Relaxed structures: Im-3m Li(100) on Pm-3m FeNi3(100)

1 cell of Li(100) on 1 of FeNi3(100), with [010] along [010]; the film is strained by +0.9% and +0.9% in the plane and −1.3% along its normal. The learned potential PET-MAD placed the film on the substrate, for up to three pairs of terminations. DFT then relaxed up to 6 Å on each side of the interface, with the rest of the substrate held and the rest of the film rigid, and the same atoms of each slab alone.

The slab of Pm-3m FeNi3(100) alone (4 Fe and 12 Ni atoms), relaxed in r2SCAN+rVV10:
16
Lattice="3.5046 0 0 0 3.5046 0 0 0 25.6" pbc="T T F"
Fe 0 0 6.667
Ni 1.752 1.752 6.667
Ni 1.752 0 8.419
Ni 0 1.752 8.419
Fe 0 0 10.172
Ni 1.752 1.752 10.172
Ni 1.752 0 11.924
Ni 0 1.752 11.924
Fe 0 0 13.676
Ni 1.752 1.752 13.676
Ni 1.752 0 15.43
Ni 0 1.752 15.43
Fe 0 0 17.222
Ni 1.752 1.752 17.18
Ni 1.752 0 18.876
Ni 0 1.752 18.876

The strained slab of Im-3m Li(100) alone (7 Li atoms), relaxed in r2SCAN+rVV10:
7
Lattice="3.5046 0 0 0 3.5046 0 0 0 24" pbc="T T F"
Li 0.686 1.737 6.712
Li 2.438 3.488 8.587
Li 0.685 1.735 10.346
Li 2.436 3.487 11.997
Li 0.684 1.738 13.661
Li 2.438 3.498 15.307
Li 0.685 1.748 17.131

The interface (4 Fe, 7 Li and 12 Ni atoms), relaxed in r2SCAN+rVV10:
23
Lattice="3.5046 0 0 0 3.5046 0 0 0 38.4" pbc="T T F"
Ni 1.752 0 7.677
Ni 0 1.752 7.677
Fe 0 0 9.429
Ni 1.752 1.752 9.429
Ni 1.752 0 11.181
Ni 0 1.752 11.181
Fe 0 0 12.934
Ni 1.752 1.752 12.934
Ni 1.752 0 14.686
Ni 0 1.752 14.686
Fe 3.504 0 16.437
Ni 1.752 1.752 16.429
Ni 1.752 0 18.182
Ni 3.504 1.752 18.182
Fe 3.504 0 19.932
Ni 1.751 1.752 19.907
Li 0 1.752 21.899
Li 1.753 3.502 21.906
Li 0.005 0.011 24.214
Li 1.76 1.765 25.671
Li 0.008 0.017 27.334
Li 1.762 1.777 28.98
Li 0.009 0.027 30.804

The slab of Pm-3m FeNi3(100) alone (4 Fe and 12 Ni atoms), relaxed in r2SCAN+rVV10:
16
Lattice="3.5046 0 0 0 3.5046 0 0 0 25.6" pbc="T T F"
Ni 1.752 0 6.667
Ni 0 1.752 6.667
Fe 0 0 8.419
Ni 1.752 1.752 8.419
Ni 1.752 0 10.172
Ni 0 1.752 10.172
Fe 0 0 11.924
Ni 1.752 1.752 11.924
Ni 1.752 0 13.676
Ni 0 1.752 13.676
Fe 0 0 15.44
Ni 1.752 1.752 15.425
Ni 1.752 0 17.186
Ni 0 1.752 17.186
Ni 1.752 1.752 18.851
Fe 0 0 18.975
